Relaxed structures: Fm-3m AgCl(100) on Fd-3m Si(100)

5 cells of AgCl(100) on 5 of Si(100), with [03-1] along [01-3]; the film is strained by −1.3% and −1.3% in the plane and +1.4% along its normal. The learned potential PET-MAD placed the film on the substrate, for up to three pairs of terminations. DFT then relaxed up to 6 Å on each side of the interface, with the rest of the substrate held and the rest of the film rigid, and the same atoms of each slab alone.

The interface (40 Ag, 40 Cl, 10 H and 85 Si atoms), relaxed in r2SCAN+rVV10:
175
Lattice="3.8403 7.6806 0 -7.6806 3.8403 0 0 0 60.48" pbc="T T F"
H -1.918 1.659 7.402
H -5.758 5.5 7.402
H -1.918 5.5 7.402
H 1.923 5.5 7.402
H -1.918 9.34 7.402
H -5.766 3.691 8.552
H -1.926 3.691 8.552
H -5.766 7.531 8.552
H -1.926 7.531 8.552
H 1.915 7.531 8.552
Si -1.92 2.223 8.776
Si -5.761 6.063 8.776
Si -1.92 6.063 8.776
Si 1.92 6.063 8.776
Si -1.92 9.904 8.776
Si -0.001 1.895 10.067
Si -3.842 5.736 10.067
Si -0.001 5.736 10.067
Si -3.842 9.576 10.067
Si -0.001 9.576 10.067
Si -3.84 3.818 11.423
Si 0 3.818 11.423
Si -3.84 7.658 11.423
Si 0 7.658 11.423
Si -3.84 11.498 11.423
Si -5.761 3.842 12.78
Si -1.921 3.842 12.78
Si 1.92 3.842 12.78
Si -1.921 7.683 12.78
Si 1.92 7.683 12.78
Si -1.92 1.92 14.134
Si -5.76 5.76 14.134
Si -1.92 5.76 14.134
Si 1.92 5.76 14.134
Si -1.92 9.601 14.134
Si -3.84 1.92 15.492
Si 0 1.92 15.492
Si -3.84 5.76 15.492
Si 0 5.76 15.492
Si -3.84 9.601 15.492
Si 0 0 16.85
Si -3.84 3.84 16.85
Si 0 3.84 16.85
Si -3.84 7.681 16.85
Si 0 7.681 16.85
Si -5.76 3.84 18.207
Si -1.92 3.84 18.207
Si 1.92 3.84 18.207
Si -1.92 7.681 18.207
Si 1.92 7.681 18.207
Si -1.92 1.92 19.565
Si -5.76 5.76 19.565
Si -1.92 5.76 19.565
Si 1.92 5.76 19.565
Si -1.92 9.601 19.565
Si -3.84 1.92 20.923
Si 0 1.92 20.923
Si -3.84 5.76 20.923
Si 0 5.76 20.923
Si -3.84 9.601 20.923
Si 0 0 22.281
Si -3.84 3.84 22.281
Si 0 3.84 22.281
Si -3.84 7.681 22.281
Si 0 7.681 22.281
Si -5.76 3.84 23.638
Si -1.92 3.84 23.638
Si 1.92 3.84 23.638
Si -1.92 7.681 23.638
Si 1.92 7.681 23.638
Si -1.92 1.92 24.996
Si -5.76 5.76 24.996
Si -1.92 5.76 24.996
Si 1.92 5.76 24.996
Si -1.92 9.601 24.996
Si 0.006 1.986 26.346
Si -3.842 5.692 26.346
Si -3.843 9.598 26.32
Si -0.005 5.802 26.379
Si 0.003 9.553 26.383
Si -0.025 0.035 27.612
Si -3.873 7.643 27.618
Si -3.824 3.771 27.75
Si 0.006 3.906 27.751
Si 0.015 7.673 27.83
Si -5.821 3.794 29.003
Si -2.035 7.661 29.059
Si 2.027 7.65 29.117
Si -5.711 7.776 29.063
Si -1.9 3.765 29.152
Si -5.873 5.772 30.218
Si -2.741 9.582 30.219
Si -2.315 5.73 30.378
Si -1.642 1.854 30.51
Si 2.543 5.77 30.46
Ag -4.205 5.408 31.933
Cl -0.827 6.047 31.886
Ag 0.273 1.876 32.088
Cl -1.894 9.553 32.206
Ag -2.587 1.698 32.723
Ag 2.425 6.375 32.781
Cl -5.399 7.131 33.591
Ag -2.689 7.324 33.647
Cl -3.002 4.142 33.688
Cl -0.238 0.426 34.171
Cl 0.069 8.369 34.872
Ag -2.482 9.185 36.019
Ag -0.064 5.948 36.107
Ag -2.997 3.239 36.205
Cl -0.441 3.305 36.247
Cl 2.539 5.578 36.243
Ag -5.48 6.535 36.157
Cl -2.652 6.584 36.189
Cl -5.467 3.875 36.329
Ag 2.234 8.34 36.461
Cl -0.67 0.639 38.946
Ag -0.286 3.327 38.946
Cl -2.974 3.711 38.946
Ag -5.662 4.095 38.946
Ag 2.786 5.631 38.946
Cl 0.098 6.016 38.946
Ag -2.59 6.4 38.946
Cl -5.278 6.784 38.946
Ag 0.482 8.704 38.946
Cl -2.206 9.088 38.946
Ag -0.67 0.639 41.737
Cl -0.286 3.327 41.737
Ag -2.974 3.711 41.737
Cl -5.662 4.095 41.737
Cl 2.786 5.631 41.737
Ag 0.098 6.016 41.737
Cl -2.59 6.4 41.737
Ag -5.278 6.784 41.737
Cl 0.482 8.704 41.737
Ag -2.206 9.088 41.737
Cl -0.67 0.639 44.527
Ag -0.286 3.327 44.527
Cl -2.974 3.711 44.527
Ag -5.662 4.095 44.527
Ag 2.786 5.631 44.527
Cl 0.098 6.016 44.527
Ag -2.59 6.4 44.527
Cl -5.278 6.784 44.527
Ag 0.482 8.704 44.527
Cl -2.206 9.088 44.527
Ag -0.67 0.639 47.318
Cl -0.286 3.327 47.318
Ag -2.974 3.711 47.318
Cl -5.662 4.095 47.318
Cl 2.786 5.631 47.318
Ag 0.098 6.016 47.318
Cl -2.59 6.4 47.318
Ag -5.278 6.784 47.318
Cl 0.482 8.704 47.318
Ag -2.206 9.088 47.318
Cl -0.63 0.664 50.062
Cl -2.935 3.736 50.062
Cl 0.138 6.04 50.062
Cl -5.239 6.808 50.062
Cl -2.167 9.112 50.062
Ag -0.25 3.349 50.216
Ag -5.627 4.117 50.216
Ag 2.822 5.653 50.216
Ag -2.554 6.421 50.216
Ag 0.518 8.725 50.216
Ag -0.644 0.66 52.777
Ag -2.948 3.732 52.777
Ag 0.124 6.036 52.777
Ag -5.253 6.804 52.777
Ag -2.18 9.108 52.777
Cl -0.257 3.353 53.021
Cl -5.634 4.121 53.021
Cl 2.815 5.657 53.021
Cl -2.562 6.425 53.021
Cl 0.511 8.729 53.021

The strained slab of Fm-3m AgCl(100) alone (40 Ag and 40 Cl atoms), relaxed in r2SCAN+rVV10:
80
Lattice="3.8403 7.6806 0 -7.6806 3.8403 0 0 0 33.6" pbc="T T F"
Cl -1.134 1.286 6.946
Cl -3.434 4.359 6.931
Cl -0.366 6.666 6.935
Cl -5.741 7.429 6.93
Cl -2.671 9.738 6.93
Ag -0.793 4.035 7.321
Ag -6.17 4.803 7.326
Ag 2.275 6.337 7.324
Ag -3.099 7.11 7.325
Ag -0.03 9.414 7.33
Ag -2.951 3.722 9.645
Ag -2.185 9.099 9.646
Ag -0.648 0.653 9.661
Ag 0.121 6.029 9.653
Ag -5.257 6.795 9.652
Cl -0.269 3.35 9.899
Cl -5.645 4.114 9.898
Cl 2.803 5.651 9.898
Cl -2.575 6.419 9.899
Cl 0.496 8.723 9.902
Cl -0.664 0.665 12.626
Ag -0.28 3.353 12.626
Cl -2.968 3.737 12.626
Ag -5.656 4.121 12.626
Ag 2.792 5.657 12.626
Cl 0.104 6.042 12.626
Ag -2.584 6.426 12.626
Cl -5.272 6.81 12.626
Ag 0.488 8.73 12.626
Cl -2.2 9.114 12.626
Ag -0.664 0.665 15.416
Cl -0.28 3.353 15.416
Ag -2.968 3.737 15.416
Cl -5.656 4.121 15.416
Cl 2.792 5.657 15.416
Ag 0.104 6.042 15.416
Cl -2.584 6.426 15.416
Ag -5.272 6.81 15.416
Cl 0.488 8.73 15.416
Ag -2.2 9.114 15.416
Cl -0.664 0.665 18.207
Ag -0.28 3.353 18.207
Cl -2.968 3.737 18.207
Ag -5.656 4.121 18.207
Ag 2.792 5.657 18.207
Cl 0.104 6.042 18.207
Ag -2.584 6.426 18.207
Cl -5.272 6.81 18.207
Ag 0.488 8.73 18.207
Cl -2.2 9.114 18.207
Ag -0.664 0.665 20.998
Cl -0.28 3.353 20.998
Ag -2.968 3.737 20.998
Cl -5.656 4.121 20.998
Cl 2.792 5.657 20.998
Ag 0.104 6.042 20.998
Cl -2.584 6.426 20.998
Ag -5.272 6.81 20.998
Cl 0.488 8.73 20.998
Ag -2.2 9.114 20.998
Cl -0.625 0.69 23.742
Cl -2.929 3.762 23.742
Cl 0.144 6.066 23.742
Cl -5.233 6.834 23.742
Cl -2.161 9.138 23.742
Ag -0.244 3.375 23.896
Ag -5.621 4.143 23.896
Ag 2.828 5.679 23.896
Ag -2.548 6.447 23.896
Ag 0.524 8.751 23.896
Ag -0.638 0.686 26.457
Ag -2.942 3.758 26.457
Ag 0.13 6.062 26.457
Ag -5.247 6.83 26.457
Ag -2.175 9.134 26.457
Cl -0.251 3.379 26.701
Cl -5.628 4.147 26.701
Cl 2.821 5.683 26.701
Cl -2.556 6.451 26.701
Cl 0.517 8.755 26.701
